Relaxed structures from a DFT study of interstitial Zr inside the layer in free-standing monolayer 1T-ZrS2

They can include metastable forms and reference structures, such as a clean host or a free molecule. Learned potentials proposed many of the starting structures, and made any amorphous part.

A slab (S72Zr37, charge +1, net moment 1 μB), relaxed in HSE06:
109
Lattice="22.0655 0 0 -11.0328 19.1093 0 0 0 19" pbc="T T F"
S 19.864 1.498 7.725
S 11.229 16.454 7.725
S 1.866 13.817 7.821
S 5.613 13.791 7.85
S 3.717 17.075 7.85
S 1.826 7.408 7.936
S -0.015 10.604 7.889
S 3.717 10.592 7.883
S -1.857 13.795 7.889
S -3.704 16.986 7.936
S -0.002 17.032 7.883
S 7.604 17.13 7.881
S 9.162 1.102 8.006
S 12.85 1.139 8.011
S 16.459 1.217 7.972
S -1.901 7.433 7.999
S 5.535 7.384 8.006
S -3.727 10.588 7.996
S 7.411 10.559 8.011
S 9.284 13.645 7.972
S -5.547 13.747 7.998
S 5.41 1.042 8.097
S -0.015 4.211 8.072
S 3.607 4.164 8.097
S 7.283 4.205 8.117
S 10.995 4.262 8.13
S 14.665 4.293 8.143
S 18.284 4.352 8.12
S 9.188 7.391 8.13
S 16.475 7.434 8.127
S 11.051 10.554 8.143
S 14.675 10.551 8.127
S 12.911 13.658 8.12
S -7.393 16.991 8.072
Zr 10.241 18.652 8.138
S 12.837 7.412 8.181
S 1.408 0.813 8.512
Zr 3.717 12.778 9.249
Zr 1.892 15.939 9.249
Zr 5.628 15.989 9.174
Zr 18.288 0.167 9.313
Zr 1.852 9.589 9.311
Zr 0.032 12.758 9.273
Zr 9.289 15.755 9.313
Zr -1.803 15.919 9.311
Zr 14.696 0.024 9.397
Zr -0.035 6.444 9.393
Zr 3.66 6.391 9.395
Zr -1.834 9.589 9.384
Zr 5.51 9.557 9.385
Zr -3.646 12.726 9.384
Zr 7.368 12.715 9.397
Zr -5.47 15.857 9.393
Zr -3.668 19.084 9.395
Zr 0 19.102 9.385
Zr 9.152 3.168 9.53
Zr 20.12 3.301 9.504
Zr 7.319 6.342 9.53
Zr 18.346 6.436 9.543
Zr -5.516 9.555 9.531
Zr 14.747 12.67 9.543
Zr 12.919 15.774 9.503
Zr 5.461 3.153 9.575
Zr 12.819 3.185 9.55
Zr 1.763 3.298 9.591
Zr 16.463 3.254 9.578
Zr 10.997 6.349 9.614
Zr 14.671 6.386 9.623
Zr 9.168 9.509 9.55
Zr 12.866 9.513 9.623
Zr 11.05 12.63 9.577
Zr -7.295 18.987 9.591
S 9.418 18.177 10.472
S 3.769 14.916 10.633
S 1.878 11.725 10.704
S 0.061 14.873 10.704
S 7.356 14.896 10.719
S 5.545 18.031 10.719
Zr 0.498 0.287 10.791
S 0.029 8.548 10.801
S 3.641 8.518 10.799
S -1.767 11.719 10.782
S 5.478 11.703 10.773
S -3.615 14.861 10.801
S -1.835 18.003 10.799
S 1.841 18.002 10.773
S 7.313 2.047 10.926
S 10.992 2.054 10.921
S 14.678 2.075 10.943
S 18.38 2.114 10.921
S 5.43 5.31 10.926
S -1.848 5.424 10.907
S 1.806 5.413 10.899
S 7.275 8.492 10.921
S -3.623 8.57 10.926
S -5.423 11.686 10.926
S 9.136 11.674 10.943
S -7.259 14.797 10.907
S 11.021 14.86 10.921
S -5.442 17.967 10.899
S 3.554 2.052 10.967
S 9.123 5.267 10.99
S 12.833 5.276 11.029
S 16.539 5.335 11.026
S 10.985 8.476 11.029
S 14.732 8.506 11.035
S 12.89 11.656 11.026
S -0.107 2.592 11.275
S -8.842 17.721 11.275

A slab (S72Zr37, charge +1, net moment 1 μB), relaxed in HSE06:
109
Lattice="22.0655 0 0 -11.0328 19.1093 0 0 0 19" pbc="T T F"
S 19.898 1.406 7.637
S 11.166 16.53 7.633
S 7.414 17.021 7.827
S 16.429 1.178 7.948
S 9.234 13.639 7.944
S 1.853 13.81 7.932
S 5.558 13.761 7.921
S 3.664 17.044 7.923
S -1.849 7.431 8.025
S 1.863 7.401 8.046
S -3.699 10.603 8.011
S 0.011 10.607 7.967
S 3.713 10.585 7.996
S -5.521 13.792 8.023
S -1.841 13.815 7.967
S -3.691 17.023 8.045
S -0.009 17.033 7.997
S 9.17 1.103 8.129
S 12.842 1.113 8.067
S 14.672 4.273 8.123
S 18.34 4.321 8.083
S 5.54 7.39 8.127
S 16.494 7.431 8.082
S 7.384 10.565 8.064
S 11.037 10.569 8.12
S 14.684 10.568 8.08
S 12.912 13.722 8.078
Zr 10.531 18.82 8.124
S 0.074 4.188 8.185
S 7.297 4.213 8.243
S 10.993 4.25 8.174
S 9.177 7.394 8.172
S 12.837 7.41 8.156
S -7.369 17.08 8.182
S 5.433 1.064 8.272
S 3.637 4.173 8.272
S 1.582 0.914 8.668
Zr 18.257 0.089 9.184
Zr 9.205 15.766 9.18
Zr 5.517 15.925 9.26
Zr -1.835 9.588 9.422
Zr 1.848 9.583 9.426
Zr -3.647 12.726 9.421
Zr 0.015 12.748 9.374
Zr 3.681 12.747 9.361
Zr 7.341 12.701 9.448
Zr -1.81 15.918 9.426
Zr 1.847 15.924 9.362
Zr 11.033 -0.001 9.501
Zr 14.67 0.007 9.452
Zr 16.488 3.243 9.54
Zr -1.915 3.318 9.503
Zr -3.716 6.437 9.502
Zr -0.019 6.453 9.464
Zr -5.516 9.555 9.502
Zr 5.516 9.555 9.499
Zr -7.316 12.673 9.5
Zr 11.052 12.657 9.536
Zr -9.118 15.792 9.498
Zr -5.455 15.867 9.462
Zr -3.636 19.101 9.55
Zr 9.187 3.186 9.64
Zr 12.844 3.191 9.577
Zr 3.691 6.41 9.55
Zr 7.352 6.364 9.639
Zr 11.019 6.362 9.628
Zr 14.681 6.384 9.583
Zr 9.185 9.528 9.574
Zr 12.869 9.522 9.58
Zr 5.517 3.185 9.742
Zr 1.828 3.344 9.817
Zr -7.223 19.02 9.815
S 9.45 18.195 10.331
S 7.397 14.936 10.728
S 5.602 18.046 10.73
S 18.402 2.029 10.819
S -1.803 11.699 10.847
S 1.857 11.715 10.829
S 0.041 14.86 10.83
S 3.736 14.896 10.758
S 10.958 14.921 10.814
Zr 0.502 0.29 10.876
S -1.878 5.387 10.922
S -3.65 8.541 10.922
S -0.004 8.54 10.881
S 3.649 8.545 10.935
S -5.461 11.679 10.921
S 5.494 11.72 10.872
S -7.308 14.789 10.919
S -3.639 14.836 10.88
S -1.809 17.997 10.936
S 1.864 18.007 10.874
S 11.043 2.077 11.006
S 14.724 2.086 10.957
S 12.874 5.295 11.036
S 16.555 5.317 10.979
S 7.32 8.525 11.003
S 11.022 8.503 11.034
S 14.732 8.506 10.992
S 9.169 11.709 10.954
S 12.882 11.679 10.976
S 7.369 2.066 11.078
S 5.474 5.349 11.078
S 9.18 5.301 11.069
S 1.799 5.47 11.055
S -5.397 17.932 11.053
S 3.619 2.089 11.172
S -0.132 2.58 11.367
S -8.865 17.704 11.364

A slab (S72Zr37), relaxed in HSE06:
109
Lattice="22.0655 0 0 -11.0328 19.1093 0 0 0 19" pbc="T T F"
S 19.891 1.364 7.567
S 11.127 16.544 7.566
S 7.319 16.965 7.704
S 16.398 1.164 7.854
S 9.207 13.62 7.854
S 5.513 13.72 7.863
S 1.811 13.785 7.921
S 3.606 17.024 7.863
S 12.808 1.114 8.038
S 7.368 10.535 8.037
S -3.688 10.61 8.043
S -0.007 10.583 8.009
S 3.689 10.552 8.001
S -1.87 13.812 8.009
S -0.05 17.028 8.002
S 14.675 4.27 8.074
S 18.415 4.262 8.078
S -1.805 7.402 8.071
S 1.867 7.373 8.123
S 12.847 7.417 8.127
S 16.536 7.427 8.086
S 11.036 10.573 8.073
S 14.7 10.607 8.085
S -5.524 13.845 8.07
S 12.899 13.817 8.077
S -3.714 17.039 8.123
S 9.153 1.107 8.167
S 0.163 4.165 8.235
S 10.992 4.254 8.178
S 5.535 7.373 8.167
S 9.18 7.392 8.177
S -7.344 17.168 8.235
Zr 10.642 18.883 8.156
S 7.313 4.221 8.292
S 5.458 1.091 8.368
S 3.674 4.18 8.368
S 1.709 0.986 8.739
Zr 18.272 0.049 9.071
Zr 9.178 15.801 9.072
Zr 5.499 15.914 9.173
Zr 3.665 12.735 9.338
Zr 1.829 15.916 9.338
Zr 14.678 0.004 9.379
Zr 16.553 3.212 9.436
Zr -0.011 12.733 9.394
Zr 7.342 12.71 9.378
Zr 11.057 12.73 9.435
Zr 11.033 0 9.503
Zr -1.764 3.055 9.5
Zr 12.874 3.19 9.547
Zr -3.655 6.331 9.502
Zr 14.722 6.381 9.529
Zr -1.853 9.55 9.476
Zr -5.516 9.555 9.502
Zr 1.834 9.555 9.459
Zr 5.517 9.555 9.503
Zr 9.2 9.554 9.546
Zr 12.886 9.559 9.528
Zr -3.688 12.728 9.476
Zr -7.378 12.779 9.501
Zr -1.841 15.92 9.459
Zr -9.269 16.055 9.5
Zr -0.024 6.379 9.567
Zr 3.691 6.399 9.625
Zr 11.044 6.376 9.613
Zr -5.52 15.897 9.567
Zr -3.645 19.105 9.626
Zr 9.204 3.193 9.668
Zr 7.368 6.375 9.668
Zr 5.534 3.195 9.83
Zr 1.855 3.308 9.928
Zr -7.239 19.06 9.929
S 9.324 18.124 10.26
S 7.361 14.93 10.634
S 5.578 18.019 10.634
S 3.722 14.888 10.713
Zr 0.392 0.226 10.843
S 18.379 1.941 10.766
S 1.853 11.718 10.829
S 5.499 11.737 10.838
S 0.042 14.855 10.829
S 10.871 14.945 10.766
S 1.881 18.003 10.839
S 14.748 2.07 10.882
S -1.866 5.292 10.924
S 16.558 5.264 10.933
S -3.667 8.501 10.919
S -0.003 8.535 10.931
S -5.504 11.683 10.918
S -1.814 11.692 10.878
S 9.167 11.737 10.881
S 12.838 11.708 10.932
S -7.383 14.848 10.923
S -3.643 14.839 10.931
S 11.084 2.081 11.005
S 12.904 5.298 10.997
S 11.04 8.527 10.996
S 14.722 8.5 10.962
S 3.665 8.574 10.968
S 7.345 8.558 11.004
S -1.775 17.996 10.969
S 7.427 2.086 11.142
S 9.222 5.324 11.085
S 5.52 5.389 11.141
S 1.826 5.488 11.148
S -5.366 17.946 11.148
S 3.713 2.144 11.297
S -0.094 2.565 11.434
S -8.858 17.745 11.434

A slab (S72Zr37, charge +2), relaxed in rev-vdW-DF2:
109
Lattice="21.9866 0 0 -10.9933 19.041 0 0 0 19" pbc="T T F"
S 19.817 1.41 7.6
S 11.13 16.457 7.601
S 1.853 13.764 7.846
S 7.402 16.967 7.775
S 16.361 1.194 7.925
S 3.718 10.529 7.941
S 0.012 10.557 7.894
S 9.215 13.572 7.927
S 5.562 13.7 7.868
S -1.845 13.773 7.894
S -0.016 16.997 7.942
S 3.652 17.007 7.868
S -1.852 7.385 7.979
S 1.868 7.356 8.008
S -3.709 10.553 7.956
S -5.525 13.745 7.981
S -3.69 16.981 8.009
S 9.131 1.122 8.131
S 12.792 1.132 8.067
S 14.607 4.262 8.143
S 18.265 4.299 8.076
S 5.538 7.347 8.13
S 16.412 7.393 8.085
S 7.376 10.512 8.068
S 10.995 10.519 8.144
S 14.608 10.518 8.086
S 12.856 13.669 8.078
Zr 10.477 18.743 8.092
S 0.082 4.151 8.165
S 10.947 4.244 8.222
S 9.15 7.359 8.222
S 12.778 7.378 8.198
S -7.358 17.036 8.166
S 5.408 1.081 8.284
S 3.64 4.143 8.284
S 7.271 4.198 8.285
S 1.561 0.901 8.675
Zr 18.19 0.094 9.167
Zr 9.176 15.705 9.168
Zr 5.509 15.875 9.196
Zr 0.016 12.703 9.293
Zr 3.674 12.707 9.301
Zr 1.848 15.869 9.301
Zr 14.622 0.006 9.448
Zr -0.015 6.433 9.437
Zr -1.828 9.553 9.365
Zr 1.848 9.551 9.377
Zr -3.634 12.681 9.366
Zr 7.316 12.66 9.449
Zr -5.43 15.812 9.439
Zr -1.798 15.866 9.378
Zr 10.993 0 9.5
Zr -1.905 3.299 9.499
Zr -3.702 6.412 9.499
Zr -5.497 9.521 9.5
Zr 5.497 9.52 9.5
Zr -7.291 12.629 9.501
Zr -9.089 15.742 9.501
Zr 12.791 3.175 9.622
Zr 16.423 3.229 9.561
Zr 3.677 6.381 9.551
Zr 14.627 6.36 9.634
Zr 9.145 9.49 9.623
Zr 12.821 9.488 9.635
Zr 11.008 12.608 9.563
Zr -3.629 19.035 9.552
Zr 9.146 3.172 9.699
Zr 7.32 6.334 9.698
Zr 10.977 6.338 9.707
Zr 5.484 3.166 9.805
Zr 1.817 3.335 9.832
Zr -7.196 18.947 9.833
S 9.432 18.14 10.325
S 3.722 14.843 10.715
S 7.353 14.898 10.717
S 5.585 17.96 10.716
S 18.351 2.005 10.834
S -1.784 11.664 10.802
S 1.844 11.682 10.777
S 0.046 14.797 10.778
S 10.912 14.89 10.836
Zr 0.516 0.299 10.907
S -1.862 5.372 10.922
S -3.615 8.523 10.913
S -0.001 8.522 10.855
S 3.617 8.529 10.932
S -5.419 11.648 10.914
S 5.455 11.694 10.87
S -7.272 14.742 10.924
S -3.613 14.779 10.857
S -1.798 17.909 10.933
S 1.862 17.919 10.869
S 14.683 2.06 10.991
S 16.518 5.297 11.019
S 14.702 8.488 11.043
S 9.125 11.685 10.992
S 12.846 11.656 11.02
S 7.342 2.034 11.132
S 11.01 2.045 11.058
S 5.432 5.342 11.132
S 12.839 5.268 11.105
S 1.778 5.47 11.073
S 7.275 8.512 11.059
S 10.982 8.484 11.106
S -5.368 17.847 11.075
S 3.591 2.074 11.225
S 9.14 5.277 11.154
S -0.136 2.584 11.399
S -8.824 17.631 11.4

A slab (S72Zr37, charge +1, net moment 1 μB), relaxed in rev-vdW-DF2:
109
Lattice="21.9866 0 0 -10.9933 19.041 0 0 0 19" pbc="T T F"
S 19.821 1.411 7.602
S 11.132 16.46 7.6
S 7.401 16.967 7.78
S 16.365 1.188 7.918
S 0.011 10.561 7.916
S 9.21 13.579 7.917
S 5.552 13.704 7.872
S -1.841 13.769 7.915
S 1.849 13.761 7.871
S 3.651 16.997 7.872
S -1.845 7.395 7.995
S 1.864 7.362 8.019
S 3.71 10.534 7.956
S -3.696 10.559 7.973
S -5.511 13.746 7.992
S -3.685 16.975 8.017
S -0.014 16.987 7.955
S 9.132 1.113 8.123
S 12.791 1.123 8.05
S 14.612 4.262 8.121
S 18.271 4.305 8.066
S 5.529 7.352 8.124
S 16.424 7.398 8.071
S 7.368 10.516 8.05
S 10.997 10.523 8.119
S 14.62 10.524 8.069
S 12.863 13.671 8.063
Zr 10.473 18.74 8.106
S 0.081 4.163 8.171
S 10.947 4.239 8.188
S 9.144 7.361 8.188
S 12.783 7.38 8.166
S -7.347 17.031 8.168
S 5.41 1.075 8.273
S 3.635 4.148 8.274
S 7.269 4.197 8.265
S 1.565 0.903 8.664
Zr 18.184 0.091 9.17
Zr 9.17 15.703 9.17
Zr 5.503 15.871 9.213
Zr 0.016 12.703 9.331
Zr 3.671 12.704 9.321
Zr 1.844 15.868 9.321
Zr 14.618 0.008 9.442
Zr 1.844 9.55 9.402
Zr -1.828 9.554 9.394
Zr -3.633 12.68 9.393
Zr 7.316 12.655 9.442
Zr -1.801 15.863 9.4
Zr 10.993 0 9.499
Zr 16.426 3.231 9.547
Zr -1.906 3.301 9.502
Zr -3.703 6.413 9.502
Zr -0.018 6.431 9.456
Zr -5.497 9.521 9.5
Zr 5.496 9.52 9.5
Zr -7.291 12.628 9.498
Zr 11.011 12.61 9.544
Zr -9.089 15.742 9.499
Zr -5.433 15.81 9.453
Zr 12.794 3.178 9.598
Zr 3.677 6.385 9.558
Zr 14.627 6.361 9.607
Zr 9.149 9.491 9.598
Zr 12.822 9.487 9.605
Zr -3.625 19.033 9.557
Zr 9.149 3.173 9.677
Zr 7.322 6.337 9.678
Zr 10.977 6.338 9.668
Zr 5.49 3.17 9.787
Zr 1.822 3.337 9.832
Zr -7.191 18.95 9.83
S 9.428 18.138 10.336
S 3.724 14.844 10.734
S 7.358 14.893 10.726
S 5.583 17.966 10.726
S 18.34 2.01 10.832
S -1.789 11.661 10.834
S 1.849 11.68 10.812
S 0.047 14.802 10.811
S 10.912 14.878 10.83
Zr 0.521 0.299 10.895
S -1.871 5.37 10.938
S -3.627 8.517 10.931
S -0.004 8.518 10.881
S 3.625 8.525 10.95
S -5.431 11.643 10.929
S 5.463 11.689 10.876
S -7.277 14.737 10.934
S -3.618 14.779 10.879
S -1.798 17.918 10.948
S 1.861 17.928 10.875
S 11.008 2.054 11.043
S 14.678 2.066 10.982
S 16.504 5.295 11.008
S 7.283 8.506 11.044
S 14.689 8.481 11.027
S 12.838 11.646 11.005
S 9.129 11.679 10.981
S 7.343 2.043 11.127
S 5.442 5.337 11.128
S 9.145 5.28 11.128
S 12.834 5.271 11.084
S 1.783 5.462 11.084
S 10.982 8.479 11.083
S -5.371 17.853 11.081
S 3.593 2.074 11.22
S -0.139 2.579 11.4
S -8.826 17.629 11.399

A slab (S72Zr37, net moment 2 μB), relaxed in rev-vdW-DF2:
109
Lattice="21.9866 0 0 -10.9933 19.041 0 0 0 19" pbc="T T F"
S 19.814 1.405 7.612
S 11.123 16.455 7.611
S 7.402 16.968 7.807
S 16.366 1.178 7.934
S 0.007 10.567 7.926
S 9.203 13.583 7.934
S 5.548 13.707 7.892
S -1.838 13.764 7.926
S 1.847 13.76 7.893
S 3.652 16.992 7.892
S 12.793 1.114 8.049
S -1.851 7.402 7.996
S 1.859 7.37 8.012
S 3.704 10.542 7.959
S 7.361 10.522 8.049
S -3.694 10.561 7.976
S -5.509 13.737 7.995
S -3.682 16.965 8.012
S -0.012 16.978 7.959
S 9.135 1.105 8.109
S 14.612 4.259 8.107
S 18.265 4.306 8.064
S 5.524 7.359 8.109
S 12.782 7.379 8.149
S 16.425 7.402 8.062
S 10.994 10.524 8.107
S 14.623 10.524 8.062
S 12.861 13.665 8.064
Zr 10.457 18.73 8.124
S 5.413 1.07 8.244
S 0.068 4.17 8.155
S 3.633 4.153 8.244
S 7.269 4.197 8.234
S 10.947 4.234 8.165
S 9.141 7.363 8.165
S -7.348 17.015 8.154
S 1.561 0.902 8.637
Zr 18.18 0.091 9.204
Zr 9.169 15.698 9.203
Zr 5.499 15.869 9.245
Zr 3.671 12.703 9.346
Zr 1.843 15.869 9.345
Zr -1.826 9.559 9.406
Zr 1.845 9.555 9.411
Zr -3.628 12.68 9.405
Zr 0.019 12.705 9.353
Zr -1.796 15.861 9.41
Zr 10.993 0 9.5
Zr 14.614 0.011 9.457
Zr 16.417 3.236 9.55
Zr -1.913 3.313 9.501
Zr -3.707 6.421 9.5
Zr -0.018 6.441 9.451
Zr 3.677 6.391 9.544
Zr -5.497 9.521 9.5
Zr 5.497 9.52 9.501
Zr -7.287 12.621 9.5
Zr 7.316 12.65 9.457
Zr 11.011 12.6 9.549
Zr -9.081 15.729 9.5
Zr -5.424 15.805 9.451
Zr -3.62 19.03 9.543
Zr 12.79 3.18 9.59
Zr 10.974 6.336 9.647
Zr 14.621 6.361 9.595
Zr 9.149 9.486 9.59
Zr 12.819 9.482 9.595
Zr 9.15 3.172 9.656
Zr 7.322 6.338 9.655
Zr 5.494 3.172 9.756
Zr 1.824 3.342 9.797
Zr -7.186 18.95 9.796
S 9.432 18.139 10.363
S 18.341 2.026 10.846
S 1.853 11.678 10.836
S 0.046 14.807 10.835
S 3.724 14.844 10.767
S 7.36 14.888 10.756
S 10.925 14.871 10.846
S 5.581 17.971 10.757
Zr 0.537 0.309 10.877
S -1.868 5.376 10.937
S -3.629 8.517 10.939
S -0.001 8.516 10.894
S -5.432 11.639 10.939
S -1.788 11.662 10.852
S 5.469 11.682 10.892
S -7.272 14.735 10.937
S -3.618 14.782 10.894
S 1.858 17.936 10.892
S 11.005 2.063 11.042
S 14.675 2.076 10.989
S 16.502 5.304 11.005
S 3.632 8.519 10.952
S 7.289 8.499 11.042
S 14.688 8.48 11.025
S 12.845 11.639 11.005
S 9.135 11.671 10.989
S -1.8 17.927 10.952
S 7.342 2.049 11.108
S 5.445 5.333 11.108
S 9.147 5.281 11.108
S 12.832 5.277 11.075
S 1.79 5.458 11.067
S 10.986 8.474 11.075
S -5.372 17.863 11.066
S 3.591 2.073 11.193
S -0.13 2.585 11.389
S -8.819 17.636 11.389
